Relaxed surfaces of Rb5Mn2O12 (P-1)

Miller indices refer to the conventional cell with roughly a = 6.2 Å, b = 7.4 Å, c = 10.2 Å, alpha = 65.7°, beta = 70.2°, gamma = 108.2°. A slab's termination, or an adsorbate's site, needn't be the most stable one. Unless it was free, the lattice is the bulk crystal's, which may come from another functional.

A (1-10) slab (8 Mn, 48 O and 20 Rb atoms), relaxed in r2SCAN with the first 32 atoms held:
76
Lattice="7.9697 0 0 -2.9585 15.8895 0 0 0 26.1643" pbc="T T F"
Mn 5.593 3.377 10.97
Mn 4.113 11.322 10.97
O 6.8 4.471 11.154
O 3.573 6.686 11.173
O 5.321 12.416 11.154
O 2.094 14.631 11.173
O 6.099 1.845 11.304
Rb 1.69 4.264 11.316
O 4.619 9.79 11.304
Rb 0.211 12.208 11.316
Rb 6.528 7.425 11.546
Rb 5.049 15.369 11.546
O 4.399 3.7 12.044
O 2.92 11.645 12.044
Rb 3.62 1.001 12.736
Rb 2.14 8.945 12.736
O 1.361 6.246 13.428
O -0.118 14.191 13.428
Rb 7.202 2.521 13.926
Rb 5.723 10.466 13.926
O 1.141 0.156 14.168
Rb 4.07 5.682 14.156
O -0.338 8.101 14.168
Rb 2.591 13.627 14.156
O 2.187 3.26 14.299
O 6.93 5.475 14.318
O 0.708 11.205 14.299
O 5.451 13.419 14.318
Mn 0.168 6.569 14.502
Mn -1.312 14.513 14.502
O 5.453 0.476 14.891
O 3.974 8.421 14.891
O 2.313 1.268 7.896
O 0.834 9.212 7.896
Rb 6.912 5.345 8.424
Rb 5.432 13.29 8.423
Rb 5.027 0.838 8.661
O 0.483 2.983 8.667
Rb 3.548 8.783 8.66
O -0.996 10.928 8.667
O 0.008 0.352 8.809
O -1.471 8.297 8.809
O 0.311 14.241 8.85
Mn 1.131 1.532 8.946
O 1.79 6.297 8.851
Mn -0.349 9.477 8.946
O 5.076 3.466 9.431
O 3.596 11.41 9.431
O 1.228 6.708 9.904
O -0.251 14.652 9.902
O 4.147 6.35 10.092
O 2.668 14.295 10.092
O 1.712 1.514 10.475
O 0.232 9.459 10.475
O 1.576 3.761 15.299
O 0.097 11.706 15.299
O 4.435 3.213 15.651
O 2.956 11.157 15.651
O 0.668 6.497 16.087
O -0.811 14.442 16.087
Mn 5.965 0.448 16.464
Mn 4.485 8.392 16.464
Rb 2.085 1.272 16.602
Rb 0.606 9.217 16.602
O 7.109 1.617 16.671
O 3.889 3.708 16.702
O 5.63 9.562 16.671
O 2.41 11.653 16.702
O 5.043 6.864 16.769
O 3.564 14.809 16.769
Rb 6.687 4.567 16.897
Rb 5.208 12.512 16.897
O 4.698 0.654 17.49
O 3.219 8.599 17.49
Rb 2.672 5.938 17.782
Rb 1.193 13.882 17.782

A (001) slab (8 Mn, 48 O and 20 Rb atoms), relaxed in r2SCAN:
76
Lattice="7.4809 0 0 -3.5187 11.8421 0 0 0 31.4032" pbc="T T F"
O 1.621 0.707 8.056
O 3.602 6.629 8.056
Rb 2.556 3.332 8.321
Rb 4.537 9.254 8.321
O 4.983 4.748 9.399
O -0.518 10.669 9.4
Mn 2.065 0.167 9.524
Mn 4.047 6.089 9.523
O 2.928 1.365 10.268
O 0.434 3.026 10.328
O 4.91 7.286 10.267
O 2.416 8.945 10.328
O 2.73 5.636 10.401
O -2.77 11.557 10.401
Rb -0.132 5.828 10.69
Rb 1.848 11.748 10.693
O -0.627 2.683 10.899
O 1.354 8.604 10.899
Rb 4.105 3.448 11.891
Rb -1.396 9.368 11.891
O 1.284 4.153 12.731
O 3.266 10.071 12.732
Rb 0.81 1.067 13.02
Rb 2.791 6.988 13.02
O 5.373 1.177 13.174
O 0.135 3.851 13.197
O -0.128 7.097 13.174
O 2.116 9.772 13.197
O 5.165 5.511 13.539
O -0.334 11.432 13.537
Mn 4.147 0.757 14.18
Mn -1.354 6.678 14.18
O 3.258 2.125 14.391
O -2.241 8.046 14.392
O 4.778 0.2 15.581
Rb 5.533 3.513 15.624
O -0.721 6.121 15.581
Rb 0.033 9.434 15.623
O 0.349 1.596 15.822
Rb 1.575 4.204 15.779
O 2.33 7.517 15.822
Rb 3.556 10.125 15.78
O 3.85 5.592 17.012
O -1.65 11.513 17.011
Mn 0.981 1.039 17.223
Mn 2.962 6.96 17.223
O 1.944 2.206 17.864
O 3.923 8.127 17.866
O 7.236 0.62 18.23
O -0.508 3.866 18.206
O 1.736 6.54 18.229
O 1.473 9.787 18.206
Rb 4.318 0.729 18.383
Rb -1.183 6.65 18.383
O 5.824 3.564 18.673
O 0.323 9.488 18.671
Rb 3.003 4.269 19.512
Rb -2.496 10.191 19.512
O 0.254 5.034 20.504
O 2.236 10.955 20.505
Rb -0.241 1.889 20.713
Rb 1.741 7.811 20.71
O 4.378 2.081 21.002
O -1.121 8.002 21.002
O 2.199 0.431 21.136
O -0.807 4.691 21.075
O 4.18 6.352 21.135
O 1.174 10.614 21.075
Mn 3.062 1.628 21.88
Mn 5.043 7.549 21.879
O 2.125 2.969 22.004
O 4.107 8.89 22.003
Rb 4.552 4.385 23.082
Rb -0.947 10.305 23.083
O 3.506 1.088 23.347
O -1.994 7.01 23.347

A (012) slab (12 Mn, 72 O and 30 Rb atoms), relaxed in r2SCAN with the first 40 atoms held:
114
Lattice="11.7085 0 0 2.0217 12.3227 0 0 0 30.3251" pbc="T T F"
Rb 2.484 4.748 12.758
Rb 3.495 10.91 12.758
Rb 10.965 1.905 13.442
Rb 11.976 8.066 13.442
O 6.93 0.647 13.708
O 7.941 6.809 13.708
Rb 7.087 4.051 13.9
Rb 8.098 10.213 13.9
O 11.391 4.995 14.059
O 12.402 11.157 14.059
O 3.12 2.364 14.238
O 4.131 8.525 14.238
O 10.273 4.515 14.406
O 4.716 5.912 14.362
O 11.284 10.676 14.406
O 5.727 12.073 14.362
O 1.254 0.493 14.924
O 2.265 6.655 14.924
Mn 2.819 0.963 15.04
Mn 3.829 7.124 15.04
Mn 7.315 0.875 15.285
Mn 8.326 7.036 15.285
O 8.879 1.345 15.401
O 9.89 7.506 15.401
O 0.871 3.484 15.919
O 1.882 9.646 15.919
O 6.428 2.087 15.964
O 7.439 8.249 15.964
O 8.025 5.635 16.087
O 9.036 11.797 16.087
O 11.462 3.004 16.266
O 12.472 9.165 16.266
Rb 4.057 3.948 16.425
Rb 5.068 10.109 16.425
O 3.204 1.19 16.617
O 4.214 7.352 16.617
Rb 11.888 6.094 16.884
Rb 12.899 12.256 16.884
Rb 8.661 3.251 17.567
Rb 9.671 9.412 17.567
O 5.009 5.708 7.222
O 3.786 5.406 7.295
Rb 7.776 5.539 8.487
Rb 4.789 2.702 8.65
O 7.799 2.851 8.564
Rb 5 8.666 8.715
Rb 1.014 5.739 8.77
O 0.943 2.331 8.898
O 2.09 8.573 8.885
O 9.551 9.732 9.092
Rb 13.345 12.131 9.18
O 9.973 7.068 9.264
O 5.783 12.233 9.272
O 4.779 11.507 9.467
O 7.551 8.001 9.706
O 5.173 5.691 9.839
O 3.915 5.541 9.928
Mn 9.153 8.374 9.855
Mn 8.001 2.457 10.138
O 9.306 1.514 10.425
Mn 1.287 2.509 10.476
Mn 2.021 8.569 10.514
O 6.67 1.607 10.581
O 2.872 2.907 10.659
O 8.067 3.871 10.993
O 3.571 8.652 11.039
O 1.324 7.187 11.078
O 12.922 9.87 11.118
O 7.188 10.929 11.107
O 12.118 3.722 11.156
Rb 10.15 11.431 11.234
O 0.968 1.09 11.25
O 9.515 8.576 11.455
O 6.146 10.297 11.471
Rb 10.01 5.688 11.704
Rb 4.487 1.151 12.095
Rb 5.836 7.463 12.126
Rb 5.648 0.684 18.231
Rb 6.321 6.699 18.199
Rb 2.146 8.472 18.62
O 6.01 3.867 18.857
O 2.644 5.586 18.871
O 9.156 0.746 19.075
Rb 2.005 2.735 19.091
O 4.969 3.229 19.215
O 10.943 4.291 19.205
O 10.832 6.973 19.246
O 11.745 10.438 19.17
O 8.585 5.508 19.286
O 4.084 10.295 19.327
O 3.458 0.237 19.743
O 9.281 11.246 19.674
Mn 10.136 5.591 19.81
O 0.821 0.331 19.889
Mn 10.866 11.65 19.851
Mn 4.147 11.71 20.182
O 8.235 8.6 20.384
Mn 3.005 5.789 20.471
O 6.971 8.506 20.469
O 4.606 6.166 20.62
O 7.373 2.661 20.866
O 6.374 1.928 21.053
Rb 10.515 2.03 21.142
O 2.182 7.094 21.061
O 2.609 4.431 21.235
O 10.068 5.586 21.44
O 11.214 11.83 21.428
Rb 7.16 5.507 21.611
Rb 11.141 8.421 21.555
Rb 7.355 11.459 21.675
Rb 4.373 8.63 21.835
O 4.342 11.317 21.756
O 8.371 8.728 23.015
O 7.134 8.485 23.089

A (012) slab (20 Mn, 120 O and 50 Rb atoms), relaxed in r2SCAN with the first 40 atoms held:
190
Lattice="11.7085 0 0 2.0217 12.3227 0 0 0 39.9418" pbc="T T F"
Rb 8.661 3.251 17.567
Rb 9.671 9.412 17.567
Rb 5.433 0.407 18.25
Rb 6.444 6.568 18.25
O 2.409 5.311 18.516
O 3.42 11.472 18.516
Rb 1.556 2.554 18.708
Rb 2.566 8.715 18.708
O 5.86 3.498 18.868
O 6.87 9.659 18.868
O 9.296 0.866 19.046
O 10.307 7.027 19.046
O 4.741 3.017 19.215
O 10.893 4.414 19.17
O 5.752 9.178 19.215
O 11.904 10.575 19.17
O 8.442 5.157 19.733
O 9.453 11.318 19.733
Mn 10.006 5.626 19.848
Mn 11.017 11.788 19.848
Mn 2.794 5.539 20.094
Mn 3.805 11.7 20.094
O 4.358 6.008 20.209
O 5.369 12.169 20.209
O 7.048 1.987 20.727
O 8.059 8.148 20.727
O 0.896 0.589 20.772
O 1.907 6.751 20.772
O 2.493 4.137 20.895
O 3.504 10.299 20.895
O 5.93 1.506 21.074
O 6.941 7.667 21.074
Rb 10.234 2.45 21.233
Rb 11.245 8.611 21.233
O 10.391 5.854 21.425
O 11.402 12.015 21.425
Rb 6.356 4.597 21.692
Rb 7.367 10.758 21.692
Rb 3.129 1.753 22.375
Rb 4.14 7.914 22.375
O 5.074 5.253 7.381
O 3.982 5.871 7.532
Rb 7.867 5.398 8.516
O 7.921 2.698 8.637
Rb 4.965 2.504 8.655
Rb 1.03 5.771 8.798
Rb 4.903 8.591 8.779
O 0.99 2.336 8.858
O 2.04 8.555 8.982
O 9.439 9.691 9.083
Rb 13.43 12.11 9.216
O 5.754 12.202 9.211
O 9.954 7.04 9.279
O 4.762 11.449 9.346
O 7.48 7.889 9.636
Mn 9.067 8.318 9.834
O 5.33 5.178 10.054
O 4.232 5.807 10.127
Mn 8.128 2.362 10.222
Mn 1.389 2.549 10.418
O 9.377 1.34 10.522
O 2.955 3.034 10.547
Mn 1.953 8.557 10.612
O 6.75 1.632 10.728
O 8.336 3.791 11.02
O 12.175 3.725 11.111
O 7.085 10.942 11.1
O 1.167 1.121 11.213
O 1.215 7.188 11.164
O 3.496 8.606 11.156
O 12.869 9.876 11.195
Rb 10.075 11.332 11.258
O 9.366 8.538 11.445
O 6.046 10.272 11.398
Rb 10.175 5.741 11.755
Rb 4.388 1.176 12.101
Rb 5.943 7.432 12.113
Rb 2.515 4.917 12.7
Rb 3.413 10.867 12.847
Rb 10.847 1.844 13.126
Rb 11.883 8.194 13.557
O 6.797 0.65 13.69
O 8.085 6.753 13.717
Rb 7.192 4.023 13.771
Rb 7.893 10.241 13.916
O 12.287 11.226 13.958
O 11.52 4.972 14.19
O 3.079 2.38 14.258
O 4.749 5.891 14.331
O 4.388 8.547 14.266
O 11.17 10.782 14.335
O 10.397 4.408 14.372
O 5.581 12.062 14.408
O 2.333 6.83 14.795
O 1.129 0.594 14.895
Mn 3.923 7.159 15.003
Mn 2.704 0.998 15.059
Mn 7.254 0.894 15.242
O 8.818 1.386 15.281
Mn 8.385 6.988 15.311
O 9.948 7.449 15.49
O 1.892 9.701 15.826
O 6.388 2.108 15.944
O 7.479 8.21 15.945
O 0.855 3.484 16.021
O 8.036 5.587 16.089
O 9.011 11.818 16.068
O 11.449 2.951 16.26
O 12.495 9.251 16.271
Rb 4.09 3.941 16.405
Rb 5.066 10.129 16.489
O 3.097 1.203 16.637
O 4.234 7.317 16.606
Rb 12.835 12.281 16.839
Rb 11.97 6.129 16.913
Rb 0.83 5.036 23.029
Rb 1.987 11.207 23.103
O 8.566 3.848 23.336
O 9.704 9.962 23.305
Rb 7.734 1.036 23.453
Rb 8.71 7.223 23.537
O 12.014 1.913 23.67
O 1.352 8.214 23.682
O 4.764 5.578 23.853
O 11.945 7.681 23.92
O 5.812 11.669 23.874
O 5.322 2.955 23.997
O 6.413 9.056 23.999
O 10.908 1.464 24.115
O 2.852 3.716 24.451
Mn 4.415 4.177 24.63
O 3.983 9.779 24.661
Mn 5.547 10.271 24.7
Mn 8.877 4.006 24.939
Mn 10.096 10.167 24.883
O 11.672 10.57 25.047
O 10.467 4.334 25.147
O 9.241 11.425 25.534
O 1.63 0.383 25.604
O 8.052 5.273 25.611
O 2.403 6.757 25.57
O 8.412 2.618 25.676
O 9.721 8.785 25.684
O 1.28 6.192 25.752
Rb 4.908 0.924 26.026
O 2.536 12.262 25.985
O 4.715 4.412 26.225
Rb 5.609 7.141 26.171
O 6.003 10.515 26.252
Rb 0.918 2.971 26.384
Rb 1.954 9.321 26.816
Rb 9.387 0.298 27.094
Rb 10.285 6.248 27.242
Rb 6.857 3.733 27.829
Rb 8.412 9.989 27.841
Rb 2.625 5.424 28.187
O 6.755 0.893 28.544
O 3.434 2.626 28.497
O 11.64 1.289 28.747
O 11.634 10.044 28.729
Rb 4.747 12.156 28.684
O 5.716 0.222 28.842
O 9.305 2.559 28.786
O 11.586 3.976 28.778
O 12.334 7.44 28.831
O 4.464 7.373 28.922
O 6.05 9.533 29.213
Mn 10.847 2.608 29.33
O 9.846 8.13 29.395
O 3.424 9.825 29.42
Mn 11.412 8.616 29.524
Mn 4.672 8.803 29.72
O 8.568 5.357 29.814
O 7.47 5.988 29.888
Mn 3.734 2.846 30.108
O 5.32 3.275 30.306
O 10.06 12.039 30.596
O 2.846 4.125 30.663
O 9.068 11.285 30.731
Rb 13.1 11.378 30.726
O 3.361 1.474 30.859
O 10.761 2.609 30.96
Rb 11.771 5.393 31.144
O 11.811 8.829 31.083
Rb 7.898 2.574 31.163
O 4.879 8.466 31.305
Rb 7.836 8.662 31.287
Rb 4.934 5.767 31.425
O 8.819 5.294 32.409
O 7.727 5.912 32.56

A (1-11) slab (12 Mn, 72 O and 30 Rb atoms), relaxed in r2SCAN with the first 44 atoms held:
114
Lattice="10.0931 0 0 -4.2765 15.0796 0 0 0 29.5744" pbc="T T F"
Rb 5.453 2.058 12.109
Rb -1.732 9.597 12.109
Rb -1.256 5.597 12.508
Rb 1.652 13.137 12.508
Rb 9.312 1.597 12.907
Rb 2.128 9.137 12.907
O 0.902 3.852 13.268
O 3.81 11.392 13.268
O 3.522 3.582 13.591
O 6.431 11.122 13.591
O 7.353 3.478 13.804
Rb 5.005 6.175 13.751
O 0.168 11.018 13.804
Rb -2.18 13.715 13.751
O 2.027 6.531 14.1
O 4.935 14.071 14.1
Mn 2.062 3.23 14.249
Mn 4.971 10.769 14.249
O 6.916 0.338 14.358
O 1.833 1.604 14.394
O -0.269 7.878 14.358
O 4.741 9.144 14.394
O 7.512 5.705 15.18
O 2.429 6.971 15.217
O 0.327 13.245 15.18
O 5.337 14.51 15.217
Mn 7.282 4.079 15.326
Mn 0.098 11.619 15.326
O 7.318 0.778 15.475
O 0.133 8.318 15.475
Rb 4.34 1.134 15.824
O 1.992 3.831 15.77
Rb 7.248 8.673 15.824
O 4.9 11.371 15.77
O 5.822 3.727 15.983
O -1.362 11.266 15.983
O 8.443 3.457 16.307
O 1.258 10.997 16.307
Rb 0.033 5.712 16.667
Rb 2.941 13.252 16.667
Rb 0.508 1.712 17.066
Rb 3.416 9.252 17.066
Rb 3.892 5.252 17.466
Rb -3.293 12.791 17.466
Rb -2.623 9.615 8.306
O -0.949 7.521 8.524
O 1.655 6.794 8.698
O 6.409 0.313 8.778
Rb 7.171 5.607 8.793
Rb 0.12 13.569 8.813
Rb 0.125 2.159 9.104
O 5.466 7.748 9.056
O 4.713 14.7 9.083
O 2.31 0.187 9.215
Rb 2.756 9.229 9.19
O 0.142 10.621 9.251
Mn 0.213 6.815 9.44
O 7.436 2.915 9.652
Mn 3.213 14.607 9.675
O -0.262 5.266 9.76
O -2.124 11.955 9.794
O 2.746 13.028 9.765
O 5.05 4.143 10.016
O 0.531 10.873 10.44
Mn 5.512 8.134 10.667
O 5.85 9.749 10.689
Mn 2.425 0.534 10.803
O 7.848 3.332 10.776
O 2.509 2.157 10.918
O 0.407 7.615 10.872
O -1.661 12.206 10.946
O 5.487 4.709 11.065
O 7.494 0.106 11.214
Rb 2.504 5.021 11.184
Rb 5.41 12.572 11.196
O 4.046 7.776 11.33
O 6.731 7.341 11.448
O -0.533 14.9 11.496
O -3.201 15.055 11.548
O -1.822 7.335 18.027
O 5.603 7.488 18.08
O -1.664 15.048 18.129
O 1.022 14.612 18.244
Rb 6.842 2.288 18.391
O 1.851 7.204 18.361
Rb -0.342 9.817 18.378
O 3.859 2.601 18.508
O 6.729 10.183 18.629
O 6.839 5.152 18.656
O 4.66 14.772 18.706
O 1.499 3.977 18.796
Mn 6.921 6.775 18.772
O -0.784 12.639 18.885
Mn -0.444 14.255 18.908
O 4.536 11.516 19.137
O 4.296 3.166 19.558
O -0.486 2.043 19.813
O 2.324 9.361 19.809
O -2.901 10.434 19.781
O 1.909 4.394 19.921
Mn 1.856 7.782 19.899
Mn 9.131 0.495 20.136
O 4.925 11.765 20.326
O 7.037 7.122 20.36
Rb 2.313 13.162 20.384
Rb -0.872 5.149 20.471
O 0.357 7.689 20.492
O -0.397 14.64 20.519
Rb 2.174 1.703 20.78
O 2.936 6.995 20.795
Rb 4.949 8.817 20.763
O 7.69 0.517 20.879
O -4.075 14.87 21.052
Rb -2.403 12.775 21.268

A (3-21) slab (12 Mn, 72 O and 30 Rb atoms, net moment 0.7 μB), relaxed in r2SCAN with the first 47 atoms held:
114
Lattice="7.9697 0 0 3.9065 21.5698 0 0 0 29.3321" pbc="T T F"
O 1.786 2.319 12.449
Mn 5.593 4.21 12.355
Rb 1.69 5.155 12.464
O 6.632 21.016 12.452
Rb 2.14 10.043 12.648
Rb 10.56 14.932 12.833
O 10.465 17.767 12.848
O 9.525 20.64 12.844
Mn 6.658 15.877 12.942
O 5.451 14.772 13.042
O 6.099 2.812 13.067
O 4.399 4.794 13.311
Rb 5.723 11.817 13.413
O 8.678 12.626 13.586
O 8.959 21.347 13.728
Rb 8.007 0.586 13.901
O 9.331 7.609 14.003
O 7.631 9.591 14.248
O 4.216 19.2 14.273
Mn 10.978 18.095 14.372
O 8.111 13.332 14.47
O 7.172 16.205 14.467
Rb 7.076 19.04 14.481
Rb 3.62 2.359 14.666
Rb 4.07 7.248 14.851
O 3.974 10.083 14.865
O 3.035 12.956 14.862
Mn 8.137 8.193 14.96
O 6.93 7.088 15.06
O 3.515 16.698 15.085
O 9.785 18.68 15.329
Rb 7.202 4.133 15.431
O 2.187 4.942 15.604
O 10.438 13.662 15.746
Rb 5.423 14.472 15.919
O 6.747 21.494 16.021
O 1.141 1.906 16.265
O 5.695 11.516 16.29
Mn 4.488 10.411 16.39
O 1.621 5.648 16.488
O 8.651 8.521 16.485
Rb 8.555 11.356 16.499
Rb 9.005 16.245 16.684
O 5.453 2.399 16.883
O 4.514 5.272 16.88
Rb 9.456 21.134 16.869
Mn 1.647 0.509 16.977
O 8.944 8.88 7.839
O 7.191 10.789 8.168
Rb 3.711 9.019 8.573
Mn 7.779 9.438 8.797
Rb 3.124 3.929 8.933
O 6.612 8.303 8.968
O 3.547 11.745 8.975
O 1.905 6.417 9.256
Rb 7.019 5.457 9.472
O 3.192 17.288 9.724
O 10.513 16.138 9.88
O 2.575 1.472 10.003
Rb 8.587 12.64 10.036
Rb 5.129 15.252 10.084
O 0.771 3.358 10.218
O 1.392 6.965 10.279
O 8.383 9.804 10.28
O 4.273 6.765 10.432
Mn 4.265 11.809 10.425
O 5.693 12.603 10.456
O 5.077 3.878 10.807
Rb 5.22 1.125 10.931
Mn 1.3 1.952 10.914
Rb 8.59 17.845 10.873
O 8.11 0.789 11.003
O 4.493 10.269 10.984
O 3.67 7.272 11.417
Rb 4.358 19.332 11.416
O 3.226 12.561 11.466
O 7.213 20.336 11.556
Rb 6.51 8.25 11.867
O 7.821 15.291 11.932
O 6.138 17.278 12.225
O 6.806 5.321 12.252
O 5.007 9.009 17.104
O 4.334 20.983 17.067
O 3.326 10.998 17.402
Rb 4.627 18.071 17.437
O 7.555 18.837 17.583
O 3.933 5.957 17.773
Rb 6.794 6.961 17.922
O 7.956 13.718 17.909
O 7.154 3.948 18.231
O 6.635 15.985 18.339
Mn 6.014 2.782 18.38
O 2.15 0.81 18.494
Rb 2.122 3.532 18.511
Rb 2.56 8.44 18.467
O 6.992 19.301 18.62
O 9.9 19.155 18.839
O 5.468 13.665 18.896
Mn 6.891 14.468 18.925
O 6.638 1.444 19.036
O 10.845 16.358 18.996
O 4.822 3.32 19.312
Rb 6.012 11.026 19.265
Rb 2.569 13.553 19.285
O 8.614 10.177 19.425
O 7.971 9.027 19.59
O 9.29 19.706 19.793
Rb 4.164 20.868 19.934
O 4.539 17.943 20.334
O 7.594 14.534 20.378
Mn 3.415 16.771 20.484
Rb 7.406 17.326 20.758
O 4.035 15.462 21.157
O 10.172 17.298 21.387

A (112) slab (12 Mn, 72 O and 30 Rb atoms), relaxed in r2SCAN with the first 44 atoms held:
114
Lattice="7.9697 0 0 1.4604 22.2761 0 0 0 27.6231" pbc="T T F"
O 6.425 0.219 11.648
O 7.155 11.357 11.648
Rb 2.871 4.141 11.858
Rb 3.601 15.28 11.858
O 7.286 8.064 12.067
O 8.016 19.202 12.067
Rb 4.425 8.186 12.3
Rb 5.156 19.324 12.3
O 1.037 6.167 12.761
O 1.767 17.305 12.761
O 5.35 5.398 12.946
O 6.08 16.536 12.946
O 1.717 8.801 12.986
O 2.447 19.939 12.986
Rb 6.453 2.697 13.14
Mn 0.523 7.687 13.11
Rb 7.183 13.835 13.14
Mn 1.254 18.825 13.11
O 3.765 0.902 13.558
O 4.495 12.04 13.558
O 1.438 2.198 13.8
O 3.928 10.94 13.823
O 2.169 13.336 13.8
O 4.659 22.078 13.823
O 0.872 1.098 14.065
O 1.602 12.236 14.065
Mn 4.844 5.451 14.513
Rb 6.884 10.441 14.483
Mn 5.574 16.589 14.513
Rb 7.614 21.579 14.483
O 3.65 4.338 14.637
O 4.38 15.476 14.637
O 7.987 7.74 14.678
O 8.717 18.878 14.678
O 4.33 6.971 14.862
O 5.06 18.109 14.862
Rb 0.941 4.952 15.323
Rb 1.672 16.09 15.323
O 6.051 5.074 15.556
O 6.781 16.212 15.556
Rb 2.496 8.997 15.765
Rb 3.226 20.135 15.765
O 6.181 1.782 15.975
O 6.911 12.92 15.975
Rb 4.489 22.165 8.132
Rb 5.406 14.012 8.201
Rb 5.022 3.3 8.384
O 7.776 3.481 8.389
O 5.851 19.514 8.467
O 8.163 14.829 8.577
O 2.358 2.814 8.803
O 1.667 12.573 8.823
O 3.258 19.69 8.818
O 0.571 0.892 8.959
O 2.815 14.959 9.041
O 5.533 0.6 9.084
O 6.365 11.592 9.096
Mn 0.804 2.493 9.213
Mn 1.455 14.092 9.295
O 5.966 18.708 9.436
Rb 7.42 9.054 9.481
Rb 8.484 20.513 9.51
O 5.038 7.061 9.598
O 4.517 5.897 9.718
O 1.985 6.94 9.761
O 2.451 8.1 9.768
O 3.271 18.956 9.844
Mn 5.158 0.678 10.687
Rb 7.264 5.408 10.738
Mn 5.894 11.711 10.656
O 0.587 2.803 10.823
Rb 7.839 16.732 10.75
O 4.733 10.591 10.874
O 5.395 13.256 10.932
O 1.186 14.099 10.924
O 5.354 21.92 10.859
O 4.787 2.247 11.022
Rb 2.066 11.285 11.346
Rb 1.29 0.077 11.58
Rb 4.077 13.062 16.043
Rb 3.3 1.853 16.277
O 8.55 10.891 16.601
O 0.634 2.547 16.749
O 5.641 21.315 16.698
O 9.402 22.159 16.69
O 4.78 10.335 16.8
O 1.473 13.494 16.764
Rb 6.072 7.73 16.885
Mn 8.179 12.46 16.937
Rb 6.959 18.682 16.873
Mn 7.443 1.428 16.967
O 3.557 16.458 17.778
O 2.916 5.041 17.856
O 3.382 6.201 17.859
O 0.85 7.244 17.904
O 8.3 6.08 18.026
Rb 5.919 4.085 18.143
Rb 6.313 14.902 18.114
O 8.831 16.706 18.186
Mn 5.372 21.322 18.327
Mn 4.563 10.645 18.41
O 6.972 1.547 18.527
O 7.803 12.538 18.539
O 4.012 20.455 18.581
O 4.796 12.247 18.665
O 3.699 0.565 18.8
O 3.009 10.325 18.821
O 3.569 15.724 18.805
O 6.635 20.585 19.045
O 5.56 9.658 19.235
Rb 8.315 9.839 19.239
O 8.947 15.9 19.156
Rb 1.422 21.402 19.421
Rb 2.338 13.249 19.491

A (-121) slab (8 Mn, 48 O and 20 Rb atoms), relaxed in r2SCAN with the first 34 atoms held:
76
Lattice="7.9697 0 0 -1.8538 12.214 0 0 0 30.3366" pbc="T T F"
O 0.708 6.856 12.233
O 4.994 1.821 12.485
O -0.118 9.916 12.795
Mn 4.488 3.341 12.875
O 5.451 8.827 13.243
Rb 2.591 9.085 13.192
Rb 2.515 0.425 13.387
O 3.035 6.261 13.41
O 0.141 6.802 13.364
O 5.695 4.236 13.53
Rb 0.586 3.978 13.581
Mn -1.312 9.722 13.899
O 3.294 3.148 13.978
O 6.152 11.242 14.288
O 2.468 6.207 14.54
Rb 6.097 1.25 15.133
O 2.495 11.203 15.077
Rb 5.423 6.7 15.204
O -0.798 8.961 15.26
O 1.083 1.743 15.797
O 3.515 8.922 16.049
O 0.256 4.802 16.358
Mn 3.009 10.442 16.438
O 5.825 3.714 16.807
Rb 2.965 3.972 16.756
O 0.516 1.689 16.927
O 3.409 1.148 16.973
Rb 1.036 7.525 16.95
Rb -0.894 11.079 17.144
O 4.216 11.337 17.093
Mn 7.033 4.609 17.462
O 1.815 10.248 17.542
O 6.527 6.129 17.851
O 2.843 1.093 18.103
O 4.063 9.101 7.853
Rb 5.008 11.751 7.857
O 1.077 12.019 7.921
O 0.081 11.73 8.621
O 5.868 7.534 9.083
O 1.424 2.93 9.192
Mn 4.695 8.653 9.266
O 6.968 1.783 9.584
Rb 4.03 2.042 9.711
O 2.805 11.506 9.818
O 5.443 9.985 9.89
Rb 2.094 5.563 10.044
Rb 0.132 9.176 10.089
Mn 0.215 2.664 10.256
O 3.562 8.057 10.301
O -0.269 4.141 10.778
O 1.971 11.317 10.77
O 3.949 4.106 11.514
Rb 5.751 6.256 11.539
O 0.778 1.827 11.559
Rb 4.969 11.973 11.73
Rb 4.698 8.191 18.606
Rb 5.77 1.694 18.799
O -0.398 3.844 18.822
O 2.772 6.123 18.778
O 3.819 3.809 19.559
O -0.275 8.846 19.567
O 6.105 12.105 20.034
Mn 3.337 5.286 20.081
Rb 1.565 10.987 20.248
Rb 1.457 2.386 20.293
O 4.223 10.177 20.447
O -1.109 8.66 20.52
Rb -0.478 5.909 20.625
O 4.553 6.166 20.753
O 2.127 5.02 21.145
Mn 4.972 11.509 21.069
O 5.652 0.414 21.253
O 1.615 8.433 21.72
O 0.617 8.147 22.417
Rb 4.659 8.412 22.481
O 5.605 11.062 22.483
